Relaxed surfaces of Ir3Se8 (R-3)

Miller indices refer to the conventional cell with roughly a = 8.5 Å, c = 10.4 Å. A slab's termination, or an adsorbate's site, needn't be the most stable one. Unless it was free, the lattice is the bulk crystal's, which may come from another functional.

A (02-21) slab (9 Ir and 24 Se atoms), relaxed in RPBE with the first 14 atoms held:
33
Lattice="8.6012 0 0 -4.2253 7.4919 0 0 0 24.8767" pbc="T T F"
Se 3.135 1.841 10.643
Se -1.066 5.647 10.641
Se 6.392 0.092 10.697
Se 1.09 0.715 11.524
Se 6.435 2.464 11.47
Se 1.066 4.401 11.526
Se 4.313 5.055 12.331
Ir -0.038 2.534 12.852
Ir -2.15 6.28 12.852
Ir 2.15 6.28 12.852
Se 4.213 0.013 13.373
Se 7.46 0.667 14.178
Se 2.091 2.604 14.234
Se -1.165 4.353 14.18
Se -1.196 4.848 7.318
Se -1.64 7.242 7.523
Se 5 2.144 8.102
Se 1.181 5.636 8.067
Se 0.082 2.506 8.694
Ir 4.258 0.012 9.369
Ir -2.073 3.749 9.373
Ir 2.073 3.763 9.436
Se 4.316 4.995 9.826
Se 2.082 5.017 15.015
Se 5.425 3.251 15.106
Se -3.187 6.86 15.065
Se 4.227 0.193 15.889
Ir 6.384 1.294 16.247
Ir 2.079 1.304 16.264
Ir 4.182 5.044 16.252
Se -0.05 1.619 17.478
Se 3.034 3.22 17.609
Se 3.154 6.894 17.649

A (02-21) slab with H added as an adsorbate (1 H, 9 Ir and 24 Se atoms), relaxed in RPBE with the first 23 atoms held:
34
Lattice="8.6012 0 0 -4.2253 7.4919 0 0 0 24.8767" pbc="T T F"
Se -1.196 4.848 6.068
Se -1.64 7.242 6.273
Se 1.181 5.636 6.817
Se 5 2.144 6.852
Se 0.082 2.506 7.444
Ir 4.258 0.012 8.119
Ir -2.073 3.749 8.123
Ir 2.073 3.763 8.186
Se 4.316 4.995 8.576
Se 6.392 0.092 9.447
Se 3.135 1.841 9.393
Se -1.066 5.647 9.391
Se 6.435 2.464 10.22
Se 1.09 0.715 10.274
Se 1.066 4.401 10.276
Se 4.313 5.055 11.081
Ir -0.038 2.534 11.602
Ir -2.15 6.28 11.602
Ir 2.15 6.28 11.602
Se 4.213 0.013 12.123
Se 7.46 0.667 12.928
Se -1.165 4.353 12.93
Se 2.091 2.604 12.984
Se 2.057 5.036 13.764
Se -3.239 6.897 13.795
Se 5.427 3.27 13.917
Se 4.198 0.226 14.647
Ir 2.049 1.329 15.016
Ir 4.148 5.067 15.015
Ir 6.328 1.316 15.119
Se -0.044 1.595 16.321
Se 2.892 3.293 16.35
Se 3.144 6.886 16.443
H 5.661 1.821 16.476

A (02-21) slab with H added as an adsorbate (1 H, 9 Ir and 24 Se atoms), relaxed in RPBE with the first 23 atoms held:
34
Lattice="8.6012 0 0 -4.2253 7.4919 0 0 0 24.8767" pbc="T T F"
Se -1.196 4.848 6.068
Se -1.64 7.242 6.273
Se 1.181 5.636 6.817
Se 5 2.144 6.852
Se 0.082 2.506 7.444
Ir 4.258 0.012 8.119
Ir -2.073 3.749 8.123
Ir 2.073 3.763 8.186
Se 4.316 4.995 8.576
Se 6.392 0.092 9.447
Se 3.135 1.841 9.393
Se -1.066 5.647 9.391
Se 6.435 2.464 10.22
Se 1.09 0.715 10.274
Se 1.066 4.401 10.276
Se 4.313 5.055 11.081
Ir -0.038 2.534 11.602
Ir -2.15 6.28 11.602
Ir 2.15 6.28 11.602
Se 4.213 0.013 12.123
Se 7.46 0.667 12.928
Se -1.165 4.353 12.93
Se 2.091 2.604 12.984
Se 5.4 3.295 13.749
Se 2.139 4.953 13.779
Se -3.225 6.916 13.794
Se 4.243 0.096 14.578
Ir 2.136 1.283 15.002
Ir 6.292 1.356 14.96
Ir 4.381 5.107 15.079
H 5.622 5.172 16.09
Se -0.043 1.73 16.161
Se 3.816 2.81 16.282
Se 3.23 7.005 16.436

A (02-21) slab with S added as an adsorbate (9 Ir, 1 S and 24 Se atoms), relaxed in RPBE with the first 24 atoms held:
34
Lattice="8.6012 0 0 -4.2253 7.4919 0 0 0 24.8767" pbc="T T F"
Se 3.034 3.22 6.017
Se 3.154 6.894 5.978
Se -0.05 1.619 6.148
Ir 2.079 1.304 7.363
Ir 6.384 1.294 7.379
Ir 4.182 5.044 7.374
Se 4.227 0.193 7.737
Se 5.425 3.251 8.521
Se 2.082 5.017 8.612
Se -3.187 6.86 8.562
Se 7.46 0.667 9.449
Se 2.091 2.604 9.393
Se -1.165 4.353 9.447
Se 4.213 0.013 10.254
Ir -0.038 2.534 10.775
Ir -2.15 6.28 10.775
Ir 2.15 6.28 10.775
Se 4.313 5.055 11.296
Se 1.09 0.715 12.103
Se 1.066 4.401 12.101
Se 6.435 2.464 12.157
Se 6.392 0.092 12.93
Se 3.135 1.841 12.984
Se -1.066 5.647 12.986
Se 4.327 5 13.793
Ir 4.268 0.028 14.27
Ir 2.116 3.731 14.278
Ir -2.073 3.757 14.256
Se 0.042 2.505 14.988
Se 5.204 2.007 15.634
Se 1.137 5.655 15.612
Se -1.623 7.31 16.134
S 3.257 3.021 16.22
Se -1.216 4.88 16.328

A (02-21) slab with S added as an adsorbate (9 Ir, 1 S and 24 Se atoms), relaxed in RPBE with the first 23 atoms held:
34
Lattice="8.6012 0 0 -4.2253 7.4919 0 0 0 24.8767" pbc="T T F"
Se -1.196 4.848 6.068
Se -1.64 7.242 6.273
Se 1.181 5.636 6.817
Se 5 2.144 6.852
Se 0.082 2.506 7.444
Ir 4.258 0.012 8.119
Ir -2.073 3.749 8.123
Ir 2.073 3.763 8.186
Se 4.316 4.995 8.576
Se 6.392 0.092 9.447
Se 3.135 1.841 9.393
Se -1.066 5.647 9.391
Se 6.435 2.464 10.22
Se 1.09 0.715 10.274
Se 1.066 4.401 10.276
Se 4.313 5.055 11.081
Ir -0.038 2.534 11.602
Ir -2.15 6.28 11.602
Ir 2.15 6.28 11.602
Se 4.213 0.013 12.123
Se 7.46 0.667 12.928
Se -1.165 4.353 12.93
Se 2.091 2.604 12.984
Se 5.407 3.255 13.76
Se 2.095 4.986 13.766
Se -3.193 6.873 13.812
Se 4.232 0.12 14.609
Ir 2.109 1.267 15.025
Ir 4.199 5.053 15.004
Ir 6.312 1.355 15.063
Se 0.002 1.592 16.244
Se 3.287 3.075 16.397
Se 3.2 6.889 16.417
S 5.316 2.282 16.976
